Relaxed point defects in InAlN2 (Pna21)

Each is one defect in a periodic cell, named by the atoms that it adds and removes. Nearby atoms may have rearranged, and its site needn't be the most stable one. Unless it was free, the lattice is the bulk crystal's, which may come from another functional.

One interstitial P atom (Al16In16N32P, atomic moments summing to 0.6 μB), loosely relaxed in r2SCAN:
65
Lattice="-5.714 -6.6458 5.3594 5.714 -6.6458 5.3594 -5.714 6.6458 5.3594" pbc="T T T"
N -2.221 2.362 2.163
In -0.482 -0.806 2.709
N -0.231 -4.002 4.448
N -3.129 0.73 4.551
N -3.523 -2.218 4.678
In -2.347 -4.096 4.754
N -0.599 -1.012 4.874
In 0.55 -5.782 5.344
Al -5.295 -2.434 5.322
Al -2.424 -0.822 5.329
In -5.146 -5.796 5.358
In 3.409 -4.148 5.362
Al 0.436 -2.518 5.379
In -5.116 0.762 5.365
In -2.331 2.544 5.357
Al -5.207 4.211 5.388
P -2.48 -3.738 7.074
N -2.552 -7.375 7.234
N 3.296 -7.283 7.223
N -5.513 -2.515 7.219
N -2.504 -0.508 7.194
N -5.34 4.073 7.244
N 0.354 -2.693 7.277
N 0.733 -5.716 7.51
N -5.083 -5.634 7.547
N -5.099 0.982 7.511
N -7.98 2.363 7.514
N -2.254 2.419 7.532
In 2.304 -9.053 7.849
Al -6.093 2.52 7.934
In -0.545 -7.404 8.011
Al 2.521 -5.806 8.04
Al -6.121 -4.103 8.034
In -0.543 -0.85 8.015
In -6.35 -0.711 8.049
Al -3.272 0.943 8.037
In -3.377 -9.15 8.076
Al -3.342 -5.993 8.186
N -1.927 -4.783 8.194
Al -0.157 -4.239 8.211
In -3.646 -2.032 8.16
N -8.931 0.626 9.816
N -0.317 -10.638 9.937
N -6.043 -3.966 9.913
N -3.166 0.69 9.904
N -3.33 -6.05 10.049
N -0.162 -4.009 10.062
N -3.447 -9.025 10.243
N -0.637 -7.579 10.175
N -9.121 -2.316 10.191
N -0.555 -0.965 10.188
N -6.299 -0.926 10.219
N -3.451 -2.297 10.291
In -2.295 -4.183 10.523
Al -2.446 -7.512 10.746
In -5.292 -5.808 10.745
Al -5.307 -2.461 10.74
Al -8.133 -0.81 10.717
Al -2.355 -0.792 10.727
N -2.569 -7.333 12.591
N -5.429 -2.607 12.596
N -5.179 -5.65 12.89
Al -3.36 -5.823 13.31
In -3.338 -9.145 13.393
Al -6.158 -4.126 13.419

One interstitial P atom (Al16In16N32P, charge +2, atomic moments summing to 0.7 μB), loosely relaxed in r2SCAN:
65
Lattice="-5.714 -6.6458 5.3594 5.714 -6.6458 5.3594 -5.714 6.6458 5.3594" pbc="T T T"
N -2.252 2.38 2.177
In -0.456 -0.81 2.713
N -0.273 -4.044 4.502
N -3.152 0.732 4.58
N -3.525 -2.235 4.725
In -2.393 -4.07 4.808
N -0.59 -0.99 4.889
Al 0.408 -2.517 5.308
Al -2.422 -0.803 5.349
In -5.185 -5.81 5.397
In 0.525 -5.834 5.372
In 3.391 -4.141 5.365
Al -5.292 -2.47 5.352
In -5.115 0.713 5.441
In -2.33 2.53 5.396
Al -5.249 4.169 5.404
P -1.694 -3.206 7.067
N -2.527 -0.474 7.216
N -2.536 -7.372 7.268
N 3.319 -7.294 7.254
N 0.011 -2.803 7.261
N -5.397 -2.579 7.254
N -5.355 4.035 7.267
N 0.749 -5.826 7.547
N -5.078 -5.624 7.56
N -5.13 0.956 7.564
N -7.993 2.362 7.589
N -2.265 2.426 7.571
N -1.922 -4.662 7.725
In 2.302 -9.035 7.899
Al -6.112 2.495 7.987
In -3.388 -9.136 8.094
In -0.545 -7.508 8.061
Al -3.292 -5.895 8.104
Al 2.536 -5.828 8.07
Al -6.126 -4.12 8.063
In -6.337 -0.773 8.062
In -0.579 -0.688 8.09
Al -3.306 0.961 8.084
In -3.582 -2.08 8.192
Al -0.149 -4.471 8.329
N -6.056 -3.984 9.935
N -8.934 0.666 9.91
N -3.183 0.69 9.944
N -0.328 -10.657 9.954
N -3.22 -5.963 9.977
N -0.252 -4.073 10.095
N -0.637 -7.621 10.235
N -9.168 -2.329 10.202
N -6.322 -0.964 10.226
N -0.571 -0.985 10.21
N -3.483 -9.002 10.292
N -3.453 -2.311 10.309
Al -2.451 -7.486 10.749
In -5.225 -5.802 10.714
In -2.324 -4.15 10.706
Al -8.141 -0.821 10.749
Al -5.316 -2.481 10.756
Al -2.373 -0.795 10.759
N -2.603 -7.344 12.619
N -5.406 -2.636 12.61
N -5.148 -5.637 12.88
In -3.347 -9.153 13.43
Al -3.354 -5.818 13.382
Al -6.158 -4.128 13.434

One interstitial P atom (Al16In16N32P, charge +4, atomic moments summing to 0.7 μB), loosely relaxed in r2SCAN:
65
Lattice="-5.714 -6.6458 5.3594 5.714 -6.6458 5.3594 -5.714 6.6458 5.3594" pbc="T T T"
N -2.007 2.334 2.208
In -0.472 -1.007 2.299
Al -1.227 0.822 3.956
N -0.314 -3.911 4.515
N -3.014 0.767 4.495
N -0.599 -0.759 4.739
N -3.463 -2.318 4.852
In -5.172 -5.764 5.254
In 0.498 -5.767 5.286
In -2.294 -4.087 5.331
In 3.378 -4.109 5.263
Al -5.275 -2.468 5.31
Al 0.451 -2.408 5.318
In -5.178 0.867 5.312
Al -5.229 4.167 5.272
Al -2.47 -0.873 5.429
In -2.458 2.734 5.488
N -5.24 3.898 7.14
N -2.573 -7.265 7.229
N 3.179 -7.302 7.243
N 0.337 -2.562 7.194
N -5.432 -2.711 7.276
N -2.52 -0.662 7.261
N 0.591 -5.604 7.461
N -2.256 -4.243 7.495
N -5.092 0.974 7.483
N -7.945 2.4 7.509
N -5.227 -5.452 7.586
N -2.252 2.38 7.557
Al 2.341 -5.801 7.934
P -6.091 -4.047 7.929
In 2.307 -9.145 8.017
In -0.531 -7.431 7.971
Al -3.258 -5.725 8.047
Al -0.43 -4.1 7.987
In -3.322 -2.479 8.041
In -6.242 -0.75 8.036
Al -3.292 0.862 8.043
Al -6.118 2.487 8.01
In -3.34 -9.079 8.091
In -0.525 -0.792 8.074
N -6.105 -4.087 9.685
N -0.342 -10.611 9.918
N -3.083 -5.904 9.899
N -0.276 -3.98 9.854
N -3.199 0.725 9.922
N -8.873 0.761 9.947
N -9.158 -2.235 10.099
N -3.421 -8.915 10.246
N -0.523 -7.587 10.174
N -3.46 -2.333 10.183
N -6.314 -0.968 10.186
N -0.596 -0.949 10.286
Al -2.326 -7.432 10.706
In -2.243 -4.07 10.7
Al -5.263 -2.439 10.685
Al -8.132 -0.761 10.71
Al -2.461 -0.8 10.697
In -4.863 -5.844 10.942
N -5.404 -2.64 12.538
N -2.488 -7.258 12.576
N -5.082 -5.634 13.001
In -3.37 -9.053 13.312
Al -3.224 -5.75 13.445
Al -6.147 -4.119 13.406

One interstitial Co atom (Al16CoIn16N32, charge +3, atomic moments summing to 3.6 μB), loosely relaxed in r2SCAN:
65
Lattice="-5.714 -6.6458 5.3594 5.714 -6.6458 5.3594 -5.714 6.6458 5.3594" pbc="T T T"
N -2.257 2.342 2.195
In -0.809 -0.854 2.897
N -0.3 -3.949 4.538
N -3.189 0.696 4.554
N -3.452 -2.319 4.826
In -5.201 -5.693 4.988
N -0.599 -0.95 4.965
Al -5.296 4.102 5.234
In 0.545 -5.79 5.306
In -2.301 -4.084 5.321
Al -5.272 -2.447 5.34
In -5.181 0.828 5.341
In -2.32 2.514 5.297
In 3.386 -4.147 5.402
Al 0.46 -2.473 5.398
Al -2.46 -0.812 5.406
Co -4.451 -7.398 6.779
N -2.591 -7.317 7.204
N 3.123 -7.317 7.23
N -5.364 -2.656 7.214
N -5.308 4.141 7.211
N 0.37 -2.628 7.268
N -2.526 -0.683 7.269
N -5.092 -5.772 7.453
N 0.569 -5.656 7.486
N -2.241 -4.253 7.496
N -5.095 1.034 7.511
N -2.24 2.314 7.461
N -7.941 2.408 7.507
In 2.276 -9.156 8.011
In -0.473 -7.453 8.014
Al 2.377 -5.789 8.04
Al -6.152 -4.142 8.026
Al -0.422 -4.147 8.021
In -3.382 -2.479 8.033
In -6.188 -0.799 7.983
In -0.522 -0.823 7.977
Al -3.281 0.837 8.04
Al -6.131 2.524 8.029
Al -3.189 -5.7 8.121
In -3.277 -9.309 8.174
N -0.39 -10.551 9.865
N -3.185 -5.931 9.946
N -6.013 -4.016 9.892
N -0.349 -4.039 9.897
N -8.841 0.738 9.888
N -3.16 0.716 9.918
N -0.592 -7.592 10.175
N -9.166 -2.29 10.218
N -3.426 -2.32 10.195
N -6.257 -0.956 10.161
N -0.546 -0.954 10.227
N -3.431 -8.969 10.253
Al -8.048 -0.8 10.594
Al -2.395 -7.453 10.726
In -2.329 -4.101 10.709
Al -5.251 -2.471 10.677
Al -2.411 -0.809 10.715
In -5.169 -5.79 10.754
N -2.48 -7.303 12.597
N -5.411 -2.613 12.551
N -5.09 -5.642 12.939
Al -6.159 -4.121 13.345
In -3.344 -9.107 13.36
Al -3.225 -5.773 13.364

One interstitial Co atom (Al16CoIn16N32, charge +1, atomic moments summing to 1.9 μB), loosely relaxed in r2SCAN:
65
Lattice="-5.714 -6.6458 5.3594 5.714 -6.6458 5.3594 -5.714 6.6458 5.3594" pbc="T T T"
N -2.282 2.329 2.157
In -0.505 -0.851 2.673
N -0.302 -4.051 4.547
N -3.208 0.708 4.555
N -3.47 -2.351 4.834
N -0.603 -1.017 4.867
In -2.362 -4.232 5.181
In 3.374 -4.168 5.339
Al 0.481 -2.525 5.319
Al -2.456 -0.804 5.293
In 0.527 -5.859 5.354
In -5.192 -5.82 5.406
Al -5.289 -2.504 5.364
In -5.193 0.787 5.363
In -2.338 2.49 5.365
Al -5.268 4.132 5.382
Co -1.608 -2.506 6.86
N -2.528 -7.335 7.243
N -5.447 -2.652 7.248
N 0.357 -2.683 7.24
N -2.509 -0.703 7.221
N 3.211 -7.342 7.276
N -5.366 3.986 7.253
N 0.609 -5.721 7.531
N -2.224 -4.317 7.498
N -5.111 0.944 7.526
N -2.262 2.321 7.538
N -5.12 -5.672 7.563
N -7.969 2.328 7.558
In -3.367 -9.162 8.021
In 2.318 -9.153 8.004
In -0.539 -7.483 8.047
Al -3.286 -5.814 8.042
Al 2.424 -5.825 8.042
In -6.28 -0.812 8.03
Al -3.291 0.811 8.046
Al -6.126 2.463 8.034
Al -6.188 -4.182 8.055
Al -0.381 -4.244 8.1
In -3.6 -2.497 8.218
In -0.449 -0.714 8.158
N -0.337 -10.68 9.938
N -3.19 -5.967 9.923
N -6.058 -4.019 9.933
N -8.949 0.618 9.9
N -3.184 0.643 9.926
N -0.329 -4.035 9.954
N -3.43 -9.007 10.192
N -0.6 -7.64 10.217
N -9.168 -2.369 10.212
N -6.32 -0.997 10.207
N -3.472 -2.365 10.319
N -0.587 -0.991 10.269
Al -2.421 -7.495 10.715
In -5.198 -5.844 10.694
In -2.324 -4.178 10.736
Al -8.142 -0.863 10.727
Al -5.321 -2.507 10.769
Al -2.416 -0.845 10.766
N -2.547 -7.346 12.592
N -5.406 -2.643 12.632
N -5.109 -5.641 12.866
In -3.358 -9.163 13.4
Al -3.303 -5.829 13.383
Al -6.158 -4.16 13.418

One interstitial Co atom (Al16CoIn16N32, charge -1), loosely relaxed in r2SCAN:
65
Lattice="-5.714 -6.6458 5.3594 5.714 -6.6458 5.3594 -5.714 6.6458 5.3594" pbc="T T T"
N -2.25 2.371 2.171
In -0.529 -0.813 2.676
N -0.3 -3.973 4.514
N -3.18 0.683 4.573
N -0.608 -0.983 4.844
N -3.427 -2.386 4.875
In 0.479 -5.872 5.336
In -5.199 0.832 5.294
In -5.17 -5.83 5.378
In -2.262 -4.217 5.376
In 3.359 -4.152 5.356
Al -5.245 -2.551 5.417
Al 0.435 -2.482 5.355
Al -2.423 -0.843 5.369
In -2.347 2.515 5.356
Al -5.267 4.195 5.399
Co -1.181 -5.955 7.149
N -2.7 -7.243 7.176
N 0.326 -2.563 7.246
N -2.527 -0.646 7.242
N 3.175 -7.323 7.265
N -5.361 -2.667 7.269
N -5.355 4.034 7.262
N -5.169 -5.645 7.549
N -5.114 0.984 7.488
N -7.946 2.316 7.504
N -2.258 2.359 7.541
N 0.664 -5.472 7.595
N -2.298 -4.245 7.64
In -3.353 -9.101 8.028
Al 2.422 -5.776 8.05
In -3.391 -2.445 8.044
In -6.236 -0.825 7.965
Al -3.311 0.857 8.04
Al -6.125 2.493 8.018
In 2.411 -9.192 8.052
Al -3.381 -5.769 8.11
Al -6.165 -4.145 8.07
Al -0.413 -4.022 8.127
In -0.549 -0.808 8.067
In -0.352 -7.796 8.188
N -0.344 -10.672 9.935
N -6.061 -4.042 9.942
N -8.942 0.688 9.872
N -3.216 0.68 9.925
N -3.226 -5.971 9.968
N -0.342 -3.952 9.992
N -6.324 -1.076 10.1
N -3.448 -8.985 10.213
N -9.171 -2.335 10.205
N -3.454 -2.333 10.218
N -0.612 -0.961 10.244
N -0.573 -7.683 10.332
Al -2.425 -7.487 10.736
In -5.225 -5.844 10.739
In -2.352 -4.138 10.695
Al -5.277 -2.52 10.708
Al -8.118 -0.801 10.69
Al -2.44 -0.825 10.744
N -2.534 -7.335 12.598
N -5.263 -2.835 12.575
N -5.127 -5.719 12.896
In -3.384 -9.139 13.392
Al -3.297 -5.818 13.378
Al -6.141 -4.236 13.418

One interstitial Co atom (Al16CoIn16N32, atomic moments summing to 1 μB), loosely relaxed in r2SCAN:
65
Lattice="-5.714 -6.6458 5.3594 5.714 -6.6458 5.3594 -5.714 6.6458 5.3594" pbc="T T T"
N -2.286 2.315 2.156
In -0.494 -0.853 2.637
N -0.296 -4.061 4.525
N -3.192 0.688 4.543
N -3.511 -2.343 4.759
N -0.579 -1.004 4.802
In 0.52 -5.856 5.348
In 3.356 -4.175 5.342
In -2.32 -4.121 5.298
Al -5.3 -2.502 5.348
Al 0.437 -2.532 5.331
Al -2.433 -0.854 5.274
In -5.158 -5.791 5.406
In -5.173 0.776 5.355
In -2.348 2.481 5.36
Al -5.255 4.13 5.379
Co -1.659 -2.347 7.063
N -2.538 -7.356 7.244
N -5.475 -2.665 7.235
N 0.378 -2.732 7.214
N -2.527 -0.665 7.168
N -5.356 3.97 7.243
N 3.214 -7.347 7.258
N 0.612 -5.739 7.527
N -2.205 -4.366 7.531
N -5.117 0.937 7.517
N -7.956 2.331 7.52
N -2.268 2.318 7.534
N -5.11 -5.662 7.559
In -3.374 -9.172 8.034
In 2.314 -9.167 7.966
In -0.548 -7.483 8.048
Al -3.277 -5.826 8.046
Al 2.425 -5.842 8.035
In -6.276 -0.818 8.026
Al -3.293 0.8 8.031
Al -6.13 2.457 8.025
Al -6.198 -4.192 8.052
Al -0.382 -4.244 8.077
In -3.636 -2.567 8.245
In -0.402 -0.701 8.194
N -0.359 -10.68 9.937
N -3.196 -5.977 9.929
N -6.063 -4.023 9.931
N -0.302 -4.042 9.945
N -3.19 0.636 9.914
N -8.903 0.684 9.925
N -3.447 -9.01 10.202
N -0.617 -7.636 10.219
N -9.158 -2.357 10.201
N -6.321 -0.999 10.204
N -0.56 -0.97 10.313
N -3.489 -2.377 10.356
Al -2.436 -7.499 10.726
In -5.204 -5.854 10.695
In -2.306 -4.184 10.707
Al -8.141 -0.842 10.724
Al -5.335 -2.51 10.777
Al -2.413 -0.852 10.751
N -2.551 -7.339 12.606
N -5.432 -2.647 12.632
N -5.088 -5.626 12.877
In -3.37 -9.171 13.386
Al -3.277 -5.803 13.404
Al -6.169 -4.163 13.419

One interstitial Co atom (Al16CoIn16N32, charge +2, atomic moments summing to 2.8 μB), loosely relaxed in r2SCAN:
65
Lattice="-5.714 -6.6458 5.3594 5.714 -6.6458 5.3594 -5.714 6.6458 5.3594" pbc="T T T"
N -2.255 2.352 2.212
In -0.753 -0.811 2.869
N -0.309 -3.96 4.559
N -3.19 0.701 4.57
N -3.453 -2.32 4.838
N -0.601 -0.954 4.958
In -5.207 -5.705 5.084
In 0.543 -5.794 5.325
In -2.31 -4.092 5.347
In -2.324 2.523 5.318
Al -5.317 4.101 5.267
In 3.384 -4.146 5.417
Al -5.272 -2.451 5.359
Al 0.453 -2.474 5.405
Al -2.454 -0.813 5.407
In -5.182 0.828 5.36
Co -4.435 -7.478 6.746
N -2.533 -7.307 7.233
N 3.135 -7.312 7.242
N -5.365 -2.652 7.232
N -5.327 4.089 7.23
N 0.366 -2.627 7.277
N -2.532 -0.683 7.273
N -5.077 -5.741 7.477
N 0.58 -5.655 7.503
N -2.242 -4.259 7.521
N -5.1 1.022 7.531
N -2.236 2.313 7.484
N -7.946 2.397 7.52
In 2.295 -9.149 8.022
In -0.482 -7.448 8.034
Al -6.133 -4.164 8.031
Al -0.425 -4.15 8.032
In -3.38 -2.488 8.041
In -6.194 -0.808 8.001
In -0.529 -0.822 7.999
Al -6.133 2.523 8.045
Al 2.386 -5.786 8.053
Al -3.224 -5.725 8.108
Al -3.283 0.836 8.052
In -3.267 -9.286 8.177
N -0.384 -10.562 9.886
N -6.022 -4.013 9.909
N -0.349 -4.044 9.907
N -8.846 0.733 9.908
N -3.166 0.715 9.931
N -3.187 -5.938 9.953
N -0.591 -7.595 10.201
N -9.177 -2.276 10.249
N -3.431 -2.325 10.209
N -6.254 -0.961 10.174
N -0.574 -0.964 10.217
N -3.434 -8.973 10.266
Al -8.04 -0.793 10.648
Al -2.4 -7.453 10.741
In -2.332 -4.115 10.716
Al -5.253 -2.476 10.698
Al -2.413 -0.813 10.723
In -5.172 -5.794 10.759
N -2.487 -7.306 12.614
N -5.4 -2.615 12.574
N -5.093 -5.647 12.944
In -3.352 -9.108 13.389
Al -3.235 -5.777 13.388
Al -6.151 -4.127 13.368
